Relaxed structures from a DFT study of an O vacancy near the interface of amorphous SiO2 on amorphous InGaZnO4

They can include metastable forms and reference structures, such as a clean host or a free molecule. Learned potentials proposed many of the starting structures, and made any amorphous part.

A reaction's end (Ga20H2In20O149Si35Zn20, charge +2), relaxed in r2SCAN:
246
Lattice="11 0 0 0 11 0 0 0 26.3236" pbc="T T T"
Si 9.308 10.117 0.084
O 4.702 10.306 0.107
O 7.612 10.011 0.151
O 6.706 1.93 0.426
O 9.768 0.578 0.454
Zn 0.46 5.814 0.517
O 1.533 7.507 0.497
Zn 8.827 2.164 0.577
O 4.617 3.795 0.582
Ga 6.257 0.188 0.7
O 2.123 2.54 0.701
O 2.039 10.44 0.799
In 5.391 5.84 0.917
O 9.563 6.049 0.978
O 6.648 7.497 1.137
O 9.987 9.066 1.149
Ga 0.883 8.783 1.849
Zn 2.999 3.914 1.933
In 8.638 7.587 1.885
O 9.059 3.308 2.11
In 1.861 1.05 2.153
O 1.081 4.798 2.159
O 6.016 10.855 2.469
Zn 4.557 9.457 2.594
O 4.279 5.48 2.67
Ga 10.686 3.698 2.809
O 2.649 8.513 2.804
O 5.973 2.938 3.147
O 10.922 7.556 3.081
O 0.672 10.301 3.145
O 0.473 2.118 3.328
O 3.467 10.982 3.31
O 3.147 2.563 3.384
Zn 7.83 2.612 3.373
O 8.128 8.595 3.638
Zn 3.633 7.063 3.698
Ga 5.541 4.602 3.77
Zn 0.814 5.991 3.808
Zn 7.42 10.368 3.761
O 6.996 5.739 3.88
In 4.999 1.285 3.964
O 8.519 0.95 4.109
Ga 2.212 9.889 4.117
O 5.077 8.33 4.184
O 10.31 4.672 4.411
In 10.589 0.672 4.567
Zn 6.795 7.518 4.774
In 9.931 8.267 4.773
O 2.376 6.243 4.938
Ga 2.454 2.231 5.075
O 6.215 10.994 5.228
In 8.375 5.049 5.342
O 1.649 0.582 5.402
O 4.758 4.676 5.433
O 7.287 3.268 5.543
O 2.582 9.101 5.701
O 10.042 10.035 5.75
Zn 5.03 9.466 5.841
O 4.129 1.864 5.877
O 8.595 7.043 5.898
O 1.752 3.643 6.038
In 7.91 1.292 6.211
O 10.089 1.953 6.205
Zn 10.817 3.753 6.157
Ga 3.08 4.955 6.213
O 0.186 7.221 6.162
Ga 1.945 7.567 6.469
Ga 5.625 3.599 6.723
O 6.163 8.045 6.793
O 9.464 4.848 7.271
In 2.012 10.573 7.258
O 3.128 6.442 7.39
O 6.131 1.915 7.482
Ga 9.954 6.741 7.477
O 4.232 10.222 7.486
Ga 4.508 1.055 7.616
O 6.552 4.993 7.649
O 3.897 3.959 7.74
Zn 9.873 10.027 7.664
Zn 5.259 6.556 7.799
O 7.854 10.705 7.759
Ga 7.415 8.837 7.88
Zn 10.487 1.808 8.193
O 1.698 8.68 8.233
O 8.582 2.256 8.324
O 9.161 8.27 8.3
O 0.296 0.058 8.404
O 2.794 1.314 8.408
Ga 7.963 4.04 8.498
Ga 2.538 3.131 8.625
O 0.696 3.326 8.809
O 0.324 6.259 8.782
Ga 7.051 1.183 9.08
O 4.463 7.566 9.341
In 2.267 6.978 9.395
O 5.172 0.677 9.58
Ga 10.779 4.734 9.613
O 6.787 8.866 9.63
In 4.768 9.615 9.572
O 6.769 3.123 9.795
O 8.927 4.873 9.887
Zn 0.986 9.6 9.922
O 3.353 3.147 10.405
Zn 5.2 3.829 10.638
O 7.79 0.503 10.668
O 2.946 10.069 10.698
In 3.201 1.098 10.845
O 3.306 5.816 10.836
In 8.434 9.432 10.759
O 10.379 10.167 10.829
O 6.157 5.618 11.049
Ga 4.828 6.846 11.035
O 1.403 8.005 11.146
O 9.889 2.37 11.348
O 0.456 4.949 11.34
Ga 7.988 5.67 11.305
In 7.862 2.448 11.452
Zn 2.311 4.335 11.572
Ga 10.676 0.757 11.729
O 8.939 7.189 11.681
O 1.359 1.471 11.894
O 4.769 8.399 12.053
O 5.902 2.588 12.307
In 0.181 6.874 12.385
Zn 10.345 3.838 12.571
O 8.124 4.306 12.587
In 2.713 8.867 12.712
O 7.572 9.409 12.691
O 3.697 1.272 12.954
H 4.358 5.757 13.329
O 9.985 0.033 13.368
Si 5.202 1.581 13.441
Ga 5.771 9.235 13.433
Zn 7.983 0.117 13.529
O 5.992 0.155 13.478
O 2.43 4.162 13.511
Zn 8.521 7.918 13.503
O 2.117 6.864 13.57
O 10.276 5.507 13.709
O 10.387 8.365 13.698
O 1.399 10.112 13.757
In 1.922 2.003 13.899
Si 3.037 5.599 14.009
O 8.285 1.95 14.12
O 10.895 2.709 14.113
Si 10.862 9.855 14.137
In 6.938 3.639 14.218
O 4.131 9.271 14.448
O 6.711 7.915 14.506
O 5.357 2.473 14.768
Si 9.591 2.433 14.999
O 6.234 5.386 15.184
Si 9.759 5.39 15.21
H 5.254 5.36 15.312
O 8.979 3.94 15.435
O 8.577 6.497 15.459
O 3.516 5.591 15.584
Si 6.993 6.808 15.628
O 10.368 9.998 15.687
O 2.238 2.014 15.867
Si 4.117 9.714 16.03
O 10.983 5.544 16.201
O 5.45 10.611 16.229
O 9.864 1.514 16.273
O 2.802 10.517 16.484
O 7.954 10.78 16.551
Si 9.563 10.964 16.698
O 4.283 8.435 16.997
Si 2.518 1.018 17.079
O 4.504 3.784 17.121
Si 3.533 5.06 17.143
O 6.557 7.137 17.111
Si 6.54 0.197 17.258
O 6.358 1.806 17.404
O 2.029 4.801 17.654
Si 0.535 5.434 17.708
Si 5.175 7.474 17.929
O 3.818 1.43 17.976
Si 5.006 2.517 17.99
O 1.282 1.002 18.115
O 4.289 6.138 18.087
O 10.028 10.694 18.204
O 0.584 6.951 18.263
O 10.523 4.505 18.545
O 6.405 10.553 18.733
Si 0.006 0.697 19.036
O 10.099 2.01 19.311
O 5.708 8.101 19.315
O 5.371 3.045 19.474
O 2.588 8.104 19.599
Si 1.142 7.376 19.716
Si 10.317 3.519 19.817
Si 5.822 9.626 19.918
O 4.293 9.959 20.347
O 0.461 0.027 20.416
O 3.118 4.018 20.393
O 1.319 6.012 20.549
O 0.147 8.4 20.471
O 0.652 3.499 20.712
Si 4.688 3.829 20.701
O 9.064 4.046 20.708
O 5.283 5.327 20.889
Si 3.314 8.793 20.89
Si 1.776 4.569 21.089
Si 0.62 9.711 21.325
O 6.69 9.784 21.257
O 4.058 7.621 21.729
O 2.161 9.486 21.778
O 4.885 2.996 22.066
Si 5.035 6.387 22.089
Si 8.776 3.946 22.298
O 6.493 6.97 22.415
O 7.472 3.045 22.563
O 1.955 4.728 22.674
O 10.768 9.883 22.658
O 8.903 8.051 22.845
Si 6.702 10.367 22.792
O 6.017 0.828 22.884
Si 6.049 2.424 23.027
O 10.123 3.394 22.994
O 8.538 5.408 23.017
O 8.278 10.611 23.116
Si 7.864 6.886 23.223
O 4.401 5.563 23.36
Si 9.409 9.502 23.397
O 6.023 9.364 23.839
Si 2.937 5.062 23.898
O 5.72 2.876 24.548
Si 10.548 3.43 24.561
O 2.363 6.345 24.723
O 0.72 2.345 24.794
O 2.962 3.696 24.78
O 7.585 6.933 24.831
O 9.706 9.47 24.977
O 2.971 0.927 25.129
O 10.891 4.924 25.145
O 2.811 9.098 25.062
O 9.109 3.175 25.31
Si 2.224 2.376 25.408
In 8.695 5.267 25.639
In 6.188 8.459 25.63
Si 2.741 7.588 25.695
Si 3.114 10.48 25.893
Si 5.919 3.239 26.107
O 4.294 7.312 26.188
O 6.854 4.575 26.313

A reaction's end (Ga20H2In20O149Si35Zn20, charge +2), relaxed in r2SCAN:
246
Lattice="11 0 0 0 11 0 0 0 26.3236" pbc="T T T"
Si 9.309 10.097 0.098
O 4.725 10.3 0.069
O 7.615 9.993 0.182
O 9.781 0.556 0.463
O 6.716 1.919 0.46
Zn 0.451 5.814 0.521
O 1.533 7.506 0.511
Zn 8.845 2.144 0.558
O 4.622 3.773 0.598
Ga 6.26 0.174 0.715
O 2.126 2.523 0.705
O 2.076 10.424 0.809
In 5.381 5.822 0.919
O 9.55 6.049 0.972
O 6.609 7.498 1.152
O 9.989 9.049 1.166
Zn 3.006 3.89 1.939
In 8.604 7.584 1.857
Ga 0.893 8.762 1.864
O 9.077 3.307 2.082
In 1.882 1.029 2.155
O 1.094 4.787 2.156
O 6.007 10.829 2.483
Zn 4.566 9.429 2.642
O 4.284 5.46 2.692
Ga 10.699 3.685 2.797
O 2.669 8.492 2.836
O 10.96 7.53 3.089
O 0.683 10.28 3.143
O 5.966 2.923 3.175
O 0.481 2.101 3.315
Zn 7.823 2.603 3.304
O 3.471 10.96 3.341
O 3.153 2.538 3.393
O 8.124 8.576 3.625
Zn 3.649 7.038 3.722
Ga 5.537 4.585 3.804
Zn 0.845 5.963 3.811
Zn 7.441 10.36 3.762
O 6.993 5.721 3.892
In 4.999 1.266 3.989
O 8.506 0.97 4.082
Ga 2.21 9.874 4.141
O 5.088 8.308 4.239
O 10.324 4.656 4.402
In 10.573 0.666 4.537
In 9.936 8.237 4.749
Zn 6.814 7.501 4.783
O 2.393 6.214 4.972
Ga 2.439 2.198 5.077
O 6.241 10.988 5.238
In 8.398 5.029 5.328
O 1.617 0.553 5.409
O 4.759 4.649 5.476
O 7.281 3.284 5.574
O 2.57 9.091 5.735
O 9.948 10.034 5.675
O 4.09 1.795 5.895
O 8.603 7.025 5.889
Zn 5.078 9.464 5.873
O 1.742 3.629 6.006
In 7.902 1.303 6.202
O 10.088 1.929 6.195
Zn 10.818 3.728 6.154
O 0.201 7.244 6.172
Ga 3.08 4.905 6.267
Ga 1.974 7.522 6.45
Ga 5.658 3.61 6.766
O 6.187 8.038 6.849
O 9.488 4.84 7.264
In 2.011 10.567 7.275
O 3.159 6.433 7.422
O 6.131 1.917 7.486
Ga 9.973 6.722 7.47
O 4.252 10.205 7.505
Ga 4.504 1.055 7.642
Zn 9.803 10.078 7.57
O 6.549 4.987 7.72
O 3.871 3.894 7.776
Zn 5.271 6.554 7.814
O 7.832 10.69 7.77
Ga 7.465 8.806 7.92
Zn 10.495 1.81 8.198
O 8.594 2.254 8.3
O 9.222 8.27 8.283
O 1.717 8.693 8.287
O 0.247 0.024 8.374
O 2.786 1.239 8.478
Ga 7.981 4.036 8.543
Ga 2.557 3.058 8.734
O 0.714 3.308 8.827
O 0.355 6.265 8.783
Ga 7.079 1.212 9.1
In 2.286 6.985 9.428
O 4.483 7.579 9.402
In 4.878 9.629 9.531
O 5.186 0.703 9.562
Ga 10.808 4.735 9.617
O 6.827 8.8 9.673
Zn 0.603 9.379 9.736
O 6.841 3.071 9.845
O 8.961 4.927 9.871
O 3.379 3.065 10.486
O 7.764 0.483 10.688
Zn 5.247 3.704 10.698
O 3.294 5.77 10.822
In 8.37 9.43 10.893
O 10.309 10.139 10.855
In 3.311 0.992 10.986
O 6.203 5.514 10.999
Ga 4.865 6.703 10.977
O 1.402 8.091 11.133
O 3.576 9.944 11.18
O 9.925 2.348 11.326
O 0.475 4.962 11.34
Ga 8.023 5.655 11.336
In 7.888 2.384 11.569
Zn 2.327 4.3 11.618
Ga 10.69 0.734 11.722
O 8.901 7.215 11.756
O 1.411 1.328 11.892
O 5.901 2.591 12.349
In 0.187 6.898 12.378
O 4.988 7.833 12.519
Zn 10.335 3.86 12.57
O 8.196 4.276 12.569
In 2.692 8.876 12.817
O 7.577 9.43 12.82
O 3.714 1.344 13.077
H 4.979 7.14 13.215
O 9.991 0.05 13.377
Si 5.227 1.639 13.542
O 2.327 4.135 13.545
H 4.289 5.612 13.45
O 2.125 6.861 13.521
O 6.016 0.205 13.568
Zn 8.009 0.136 13.729
O 10.309 5.541 13.716
Zn 8.56 7.934 13.652
O 10.44 8.404 13.698
Ga 5.854 9.319 13.69
In 1.879 1.955 13.938
O 1.416 10.17 13.852
O 8.273 2.023 14.117
O 10.881 2.714 14.095
Si 2.949 5.553 14.092
Si 10.869 9.891 14.172
In 6.914 3.802 14.28
O 4.117 9.288 14.488
O 5.425 2.526 14.849
O 6.321 5.654 14.752
O 6.833 8.213 14.858
Si 9.578 2.496 15.003
Si 9.795 5.45 15.225
O 9.001 4.005 15.448
O 8.671 6.612 15.479
Si 7.018 6.792 15.62
O 3.203 5.63 15.679
O 10.331 10.028 15.705
O 2.172 1.894 15.905
Si 4.114 9.681 16.102
O 0.041 5.526 16.204
O 5.396 10.656 16.241
O 9.853 1.56 16.268
O 7.917 10.861 16.465
O 2.784 10.416 16.614
Si 9.525 0.017 16.694
O 4.42 8.374 16.976
Si 2.478 0.946 17.145
O 4.436 3.774 17.111
Si 3.46 5.049 17.174
O 6.572 6.843 17.154
Si 6.518 0.219 17.252
O 6.319 1.813 17.447
Si 0.522 5.415 17.736
O 1.991 4.734 17.792
Si 5.232 7.353 17.93
O 3.78 1.416 18.008
Si 4.951 2.526 17.995
O 4.218 6.117 18.131
O 1.245 0.934 18.185
O 9.931 10.732 18.212
O 0.572 6.939 18.278
O 10.44 4.536 18.547
O 6.463 10.498 18.694
Si 10.929 0.7 19.07
O 10.052 2.037 19.312
O 5.77 8.04 19.296
O 5.323 3.055 19.478
O 2.582 8.111 19.576
Si 1.144 7.375 19.718
Si 10.264 3.547 19.817
Si 5.865 9.572 19.877
O 4.333 9.932 20.274
O 0.32 0.036 20.472
O 3.088 3.988 20.463
O 0.153 8.403 20.474
O 1.334 6.032 20.583
O 0.605 3.529 20.7
Si 4.664 3.825 20.722
O 9.022 4.064 20.73
Si 3.322 8.811 20.845
O 5.252 5.329 20.889
Si 1.741 4.571 21.111
O 6.707 9.752 21.233
Si 0.611 9.711 21.334
O 4.051 7.646 21.715
O 2.182 9.555 21.713
O 4.9 2.993 22.083
Si 5.005 6.394 22.081
Si 8.765 3.942 22.321
O 6.469 6.947 22.432
O 7.481 3.022 22.601
O 1.887 4.712 22.707
O 10.815 9.804 22.713
Si 6.731 10.346 22.763
O 6.035 0.804 22.863
O 8.89 8.024 22.858
Si 6.053 2.397 23.036
O 10.128 3.4 22.995
O 8.513 5.391 23.069
O 8.311 10.592 23.078
Si 7.836 6.876 23.244
O 4.349 5.571 23.344
Si 9.418 9.47 23.403
O 6.065 9.349 23.826
Si 2.899 5.059 23.901
O 5.717 2.822 24.569
Si 10.552 3.424 24.56
O 2.333 6.339 24.737
O 0.72 2.336 24.798
O 2.959 3.695 24.791
O 7.56 6.932 24.854
O 9.681 9.443 24.99
O 2.971 0.919 25.126
O 2.813 9.089 25.061
O 10.888 4.912 25.159
O 9.109 3.161 25.301
Si 2.225 2.368 25.41
In 8.689 5.253 25.628
In 6.166 8.461 25.629
Si 2.732 7.581 25.698
Si 3.128 10.472 25.885
Si 5.922 3.216 26.118
O 4.284 7.294 26.185
O 6.849 4.56 26.31

A reaction's end (Ga20H2In20O149Si35Zn20, charge +2), relaxed in r2SCAN:
246
Lattice="11 0 0 0 11 0 0 0 26.3236" pbc="T T T"
O 6.876 4.58 -0.001
Si 9.326 10.129 0.107
O 7.63 10.01 0.177
O 4.707 10.303 0.159
O 6.715 1.934 0.412
O 9.77 0.587 0.505
Zn 0.479 5.809 0.539
O 1.561 7.497 0.519
Zn 8.834 2.182 0.603
O 4.641 3.801 0.601
Ga 6.276 0.195 0.71
O 2.155 2.528 0.733
O 2.042 10.428 0.821
In 5.42 5.84 0.941
O 9.581 6.043 1.005
O 6.67 7.504 1.162
O 10.018 9.069 1.16
In 8.666 7.597 1.895
Ga 0.916 8.789 1.854
Zn 3.028 3.909 1.953
In 1.887 1.042 2.183
O 9.088 3.293 2.164
O 1.105 4.784 2.177
O 6.055 10.864 2.486
Zn 4.597 9.456 2.59
O 4.313 5.47 2.7
Ga 10.724 3.677 2.844
O 2.698 8.511 2.808
O 10.967 7.559 3.102
O 6.012 2.921 3.172
O 0.713 10.296 3.171
O 3.499 10.985 3.326
O 0.517 2.106 3.375
O 3.18 2.587 3.441
Zn 7.87 2.585 3.429
Zn 3.671 7.064 3.711
O 8.174 8.591 3.66
Ga 5.568 4.583 3.792
Zn 0.844 5.986 3.815
Zn 7.449 10.355 3.774
O 7.023 5.712 3.91
In 5.036 1.274 3.985
Ga 2.256 9.867 4.126
O 8.569 0.916 4.159
O 5.12 8.324 4.193
O 10.389 4.633 4.469
In 10.641 0.648 4.609
Zn 6.84 7.5 4.789
In 9.973 8.242 4.807
O 2.415 6.211 4.941
Ga 2.515 2.225 5.129
O 6.243 10.977 5.243
O 1.714 0.581 5.431
In 8.43 5.026 5.351
O 4.797 4.643 5.478
O 7.34 3.24 5.559
O 2.59 9.064 5.707
O 10.179 9.992 5.804
O 4.202 1.901 5.917
O 8.62 7.02 5.894
Zn 5.074 9.447 5.856
In 7.958 1.259 6.248
O 10.146 1.933 6.242
O 1.871 3.594 6.249
Zn 10.881 3.733 6.234
Ga 3.136 4.977 6.211
O 0.216 7.133 6.181
Ga 1.956 7.546 6.51
Ga 5.695 3.553 6.73
O 6.199 8.028 6.811
O 9.483 4.822 7.287
In 2.031 10.535 7.267
O 3.157 6.4 7.412
O 6.188 1.863 7.49
Ga 9.994 6.689 7.52
O 4.248 10.202 7.483
Ga 4.545 1.03 7.636
O 6.592 4.968 7.672
Zn 9.907 9.973 7.717
Zn 5.316 6.559 7.829
O 7.911 10.663 7.774
Ga 7.455 8.806 7.907
O 4.065 3.941 7.959
Zn 10.492 1.753 8.23
O 1.702 8.63 8.226
O 9.188 8.208 8.308
O 0.335 0.02 8.446
O 2.805 1.299 8.37
O 8.603 2.227 8.353
Ga 2.496 3.111 8.541
Ga 8.014 4.023 8.535
O 0.665 3.288 8.796
O 0.364 6.199 8.835
Ga 7.076 1.177 9.116
O 4.45 7.579 9.334
In 2.293 6.954 9.428
O 5.172 0.67 9.572
O 6.785 8.845 9.641
In 4.777 9.614 9.588
Ga 10.825 4.678 9.695
O 6.734 3.129 9.78
Zn 5.037 4.047 9.946
O 8.977 4.853 9.923
Zn 0.965 9.582 9.929
O 3.251 3.136 10.373
O 7.782 0.497 10.712
O 2.929 10.053 10.679
In 3.158 1.102 10.79
O 6.206 5.67 10.825
O 3.413 5.776 10.825
O 10.299 10.098 10.775
In 8.364 9.382 10.862
Ga 4.895 6.883 11.032
O 1.391 7.989 11.145
O 9.796 2.381 11.325
Ga 7.978 5.633 11.327
O 0.559 4.874 11.407
In 7.742 2.477 11.505
Ga 10.504 0.723 11.616
Zn 2.431 4.336 11.661
O 8.924 7.16 11.723
O 1.251 1.272 11.806
O 4.787 8.443 12.03
O 5.882 2.467 12.409
In 0.158 6.841 12.374
Zn 10.323 3.777 12.599
O 8.065 4.297 12.62
In 2.715 8.901 12.671
O 7.576 9.393 12.803
O 3.603 1.142 12.9
O 9.919 0.001 13.324
Si 5.089 1.488 13.464
O 2.134 6.934 13.517
Ga 5.757 9.161 13.516
O 5.913 0.083 13.587
Zn 7.9 0.139 13.627
O 2.922 4.363 13.618
H 4.547 6.287 13.596
Zn 8.487 7.831 13.593
O 10.362 5.44 13.714
O 10.386 8.332 13.679
O 1.327 10.131 13.814
In 1.67 1.305 13.88
O 10.879 2.575 14.077
H 3.51 3.701 14.059
Si 10.752 9.826 14.131
O 8.21 1.971 14.215
Si 3.233 5.95 14.169
In 6.756 3.594 14.275
O 6.638 7.803 14.506
O 4.065 9.212 14.481
O 5.052 2.456 14.747
Si 9.578 2.438 15.025
O 6.25 5.259 15.224
Si 9.795 5.396 15.215
O 8.61 6.522 15.361
O 9.086 3.942 15.489
Si 6.955 6.628 15.588
O 2.176 1.839 15.738
O 10.257 9.973 15.671
O 3.311 5.882 15.759
Si 4.096 9.648 16.076
O 0.009 5.62 16.217
O 9.867 1.489 16.28
O 5.393 10.601 16.254
O 2.762 10.419 16.541
O 7.894 10.822 16.56
Si 9.503 10.963 16.713
Si 2.472 0.957 17.045
O 4.345 8.388 17.036
O 4.366 3.819 17.057
O 6.638 7.085 17.092
Si 3.52 5.173 17.211
Si 6.474 0.238 17.262
O 6.273 1.852 17.331
Si 0.512 5.475 17.738
O 2.028 4.901 17.784
O 3.756 1.449 17.912
Si 4.916 2.569 17.914
Si 5.294 7.439 17.936
O 1.235 0.991 18.077
O 4.384 6.129 18.192
O 9.989 10.679 18.21
O 0.474 6.976 18.339
O 10.509 4.491 18.53
O 6.371 10.642 18.759
Si 10.98 0.687 19.029
O 10.085 2.004 19.319
O 5.825 8.128 19.3
O 5.292 3.086 19.403
O 2.532 8.076 19.623
Si 10.323 3.517 19.811
Si 1.073 7.381 19.775
Si 5.829 9.646 19.913
O 4.279 9.92 20.306
O 0.47 0.032 20.405
O 3.126 4.117 20.447
O 0.106 8.425 20.536
O 1.234 6.029 20.634
O 0.668 3.489 20.697
Si 4.696 3.86 20.68
O 9.085 4.051 20.722
O 5.36 5.326 20.899
Si 3.3 8.772 20.879
Si 1.749 4.587 21.124
Si 0.625 9.738 21.348
O 6.664 9.82 21.274
O 4.068 7.605 21.709
O 2.169 9.491 21.785
O 4.918 2.99 22.021
Si 5.053 6.383 22.087
Si 8.797 3.958 22.309
O 6.491 6.987 22.467
O 7.495 3.058 22.584
O 1.915 4.701 22.72
O 10.781 9.941 22.686
Si 6.699 10.387 22.811
O 6.021 0.849 22.925
O 8.917 8.075 22.864
Si 6.06 2.447 23.023
O 10.141 3.405 23.017
O 8.558 5.426 23.026
O 8.277 10.627 23.128
Si 7.884 6.902 23.237
O 4.387 5.545 23.337
Si 9.42 9.532 23.41
Si 2.935 5.05 23.906
O 6.027 9.388 23.871
O 5.718 2.919 24.54
Si 10.567 3.435 24.582
O 2.385 6.337 24.743
O 0.732 2.345 24.832
O 2.976 3.69 24.805
O 7.621 6.948 24.852
O 9.72 9.502 24.992
O 2.833 9.091 25.088
O 2.983 0.918 25.158
O 10.91 4.929 25.167
O 9.129 3.183 25.336
Si 2.241 2.371 25.435
In 8.718 5.277 25.649
In 6.215 8.456 25.643
Si 2.767 7.578 25.713
Si 3.126 10.471 25.92
Si 5.932 3.251 26.103
O 4.321 7.306 26.205

A reaction's end (Ga20H2In20O149Si35Zn20, charge +2), relaxed in r2SCAN:
246
Lattice="11 0 0 0 11 0 0 0 26.3236" pbc="T T T"
Si 9.311 10.117 0.089
O 4.703 10.306 0.116
O 7.615 10.011 0.158
O 6.709 1.929 0.43
O 9.771 0.578 0.458
Zn 0.464 5.813 0.521
O 1.538 7.507 0.503
Zn 8.83 2.164 0.582
O 4.621 3.795 0.586
Ga 6.26 0.188 0.705
O 2.127 2.539 0.706
O 2.04 10.439 0.804
In 5.396 5.839 0.922
O 9.568 6.048 0.985
O 6.654 7.495 1.142
O 9.992 9.066 1.153
Zn 3.003 3.914 1.938
In 8.644 7.587 1.89
Ga 0.888 8.784 1.853
O 9.062 3.307 2.115
In 1.865 1.051 2.158
O 1.085 4.798 2.163
O 6.021 10.856 2.474
Zn 4.56 9.458 2.596
O 4.283 5.48 2.675
Ga 10.69 3.698 2.813
O 2.653 8.514 2.809
O 10.926 7.557 3.085
O 5.977 2.939 3.151
O 0.676 10.301 3.151
O 0.477 2.118 3.333
O 3.471 10.983 3.314
O 3.152 2.563 3.389
Zn 7.834 2.612 3.379
O 8.132 8.596 3.643
Zn 3.638 7.063 3.702
Ga 5.545 4.603 3.775
Zn 0.818 5.992 3.812
Zn 7.425 10.368 3.766
O 7.001 5.74 3.885
In 5.003 1.286 3.968
O 8.523 0.95 4.114
Ga 2.216 9.889 4.121
O 5.082 8.331 4.187
O 10.314 4.673 4.415
In 10.593 0.673 4.573
Zn 6.799 7.519 4.778
In 9.936 8.267 4.778
O 2.38 6.244 4.942
Ga 2.459 2.231 5.08
O 6.219 10.994 5.233
In 8.379 5.049 5.348
O 1.654 0.583 5.407
O 4.763 4.678 5.438
O 7.292 3.268 5.547
O 2.587 9.101 5.705
Zn 5.034 9.466 5.846
O 10.047 10.035 5.755
O 4.134 1.866 5.881
O 8.6 7.043 5.903
O 1.756 3.644 6.042
In 7.915 1.292 6.216
O 10.093 1.953 6.21
Zn 10.822 3.753 6.162
Ga 3.084 4.955 6.217
O 0.191 7.221 6.166
Ga 1.95 7.567 6.473
Ga 5.628 3.599 6.727
O 6.168 8.045 6.797
O 9.469 4.848 7.276
In 2.017 10.573 7.263
O 3.132 6.442 7.394
O 6.136 1.915 7.487
Ga 9.959 6.741 7.481
O 4.237 10.222 7.49
Ga 4.513 1.055 7.621
O 3.902 3.96 7.745
O 6.557 4.992 7.653
Zn 9.878 10.027 7.669
Zn 5.263 6.556 7.803
O 7.858 10.705 7.764
Ga 7.42 8.836 7.884
Zn 10.492 1.808 8.198
O 1.702 8.68 8.237
O 8.587 2.256 8.329
O 9.165 8.27 8.305
O 0.301 0.059 8.409
O 2.799 1.315 8.412
Ga 7.967 4.04 8.502
Ga 2.542 3.131 8.629
O 0.701 3.326 8.813
O 0.328 6.259 8.786
Ga 7.056 1.183 9.085
O 4.467 7.566 9.344
In 2.272 6.977 9.399
O 5.176 0.677 9.585
Ga 10.783 4.734 9.617
O 6.791 8.866 9.634
In 4.772 9.614 9.576
O 6.773 3.123 9.8
O 8.931 4.872 9.892
Zn 0.991 9.6 9.926
O 3.358 3.147 10.409
Zn 5.204 3.829 10.644
O 7.794 0.504 10.674
O 2.95 10.069 10.702
In 3.205 1.097 10.849
O 3.311 5.815 10.84
In 8.438 9.432 10.763
O 10.383 10.167 10.833
Ga 4.832 6.846 11.038
O 6.162 5.618 11.053
O 1.408 8.005 11.15
O 0.462 4.948 11.343
Ga 7.992 5.67 11.31
O 9.894 2.37 11.352
In 7.867 2.449 11.457
Zn 2.317 4.335 11.576
Ga 10.681 0.756 11.733
O 8.944 7.188 11.685
O 1.364 1.47 11.899
O 4.772 8.399 12.056
O 5.907 2.588 12.312
In 0.186 6.873 12.388
Zn 10.352 3.836 12.575
O 8.127 4.307 12.592
In 2.717 8.866 12.717
O 7.577 9.408 12.695
O 3.702 1.272 12.958
H 4.362 5.755 13.335
O 9.989 0.032 13.372
Si 5.206 1.581 13.445
Ga 5.774 9.235 13.436
Zn 7.987 0.117 13.531
O 5.997 0.154 13.482
O 2.433 4.161 13.515
Zn 8.525 7.917 13.507
O 2.121 6.863 13.573
O 10.284 5.504 13.712
O 10.392 8.364 13.701
O 1.403 10.111 13.762
In 1.927 2.002 13.904
Si 3.041 5.598 14.013
O 8.29 1.949 14.124
O 10.9 2.707 14.117
Si 10.866 9.853 14.141
In 6.943 3.638 14.224
O 6.712 7.914 14.509
O 4.135 9.272 14.451
O 5.362 2.472 14.773
Si 9.596 2.432 15.003
O 6.237 5.386 15.189
Si 9.763 5.389 15.212
H 5.255 5.361 15.312
O 8.984 3.939 15.439
O 8.58 6.497 15.455
O 3.518 5.592 15.588
Si 6.996 6.808 15.63
O 10.371 9.996 15.691
O 2.241 2.012 15.872
Si 4.121 9.713 16.034
O 10.984 5.547 16.206
O 5.455 10.608 16.235
O 9.868 1.513 16.277
O 2.807 10.515 16.489
O 7.958 10.78 16.558
Si 9.567 10.963 16.702
O 4.287 8.431 16.998
Si 2.522 1.016 17.084
O 4.505 3.782 17.124
Si 3.537 5.06 17.147
O 6.564 7.139 17.114
Si 6.544 0.197 17.264
O 6.361 1.806 17.408
O 2.033 4.803 17.658
Si 0.537 5.434 17.712
Si 5.18 7.473 17.931
O 3.822 1.429 17.981
Si 5.009 2.517 17.994
O 1.286 1 18.12
O 4.296 6.136 18.09
O 10.033 10.691 18.208
O 0.584 6.951 18.27
O 10.527 4.502 18.548
O 6.409 10.556 18.741
Si 0.01 0.695 19.041
O 10.103 2.008 19.315
O 5.713 8.102 19.317
O 5.373 3.046 19.477
O 2.59 8.101 19.605
Si 1.143 7.376 19.722
Si 10.323 3.517 19.822
Si 5.825 9.626 19.923
O 4.295 9.958 20.349
O 0.464 0.026 20.421
O 3.123 4.025 20.398
O 0.149 8.401 20.477
O 1.316 6.011 20.556
O 0.657 3.496 20.716
Si 4.693 3.832 20.706
O 9.069 4.043 20.711
O 5.292 5.328 20.894
Si 3.317 8.792 20.893
Si 1.778 4.569 21.095
Si 0.623 9.711 21.331
O 6.69 9.78 21.263
O 4.062 7.62 21.733
O 2.165 9.485 21.783
O 4.888 2.997 22.069
Si 5.04 6.387 22.094
Si 8.78 3.945 22.302
O 6.494 6.973 22.426
O 7.476 3.044 22.567
O 1.956 4.727 22.68
O 10.773 9.884 22.665
O 8.906 8.052 22.849
Si 6.705 10.367 22.797
O 6.019 0.828 22.887
Si 6.052 2.424 23.03
O 10.127 3.394 22.999
O 8.541 5.409 23.017
O 8.281 10.611 23.118
Si 7.869 6.885 23.227
O 4.403 5.562 23.363
Si 9.412 9.503 23.401
O 6.027 9.367 23.848
Si 2.94 5.061 23.903
O 5.724 2.876 24.552
Si 10.552 3.43 24.566
O 2.367 6.343 24.729
O 0.723 2.344 24.799
O 2.966 3.694 24.784
O 7.593 6.933 24.836
O 9.707 9.469 24.981
O 2.974 0.925 25.135
O 10.895 4.923 25.15
O 2.815 9.097 25.068
O 9.113 3.175 25.314
Si 2.227 2.374 25.413
In 8.699 5.266 25.645
In 6.195 8.457 25.635
Si 2.746 7.587 25.701
Si 3.116 10.478 25.899
Si 5.922 3.238 26.111
O 4.299 7.312 26.193
O 6.858 4.574 26.317
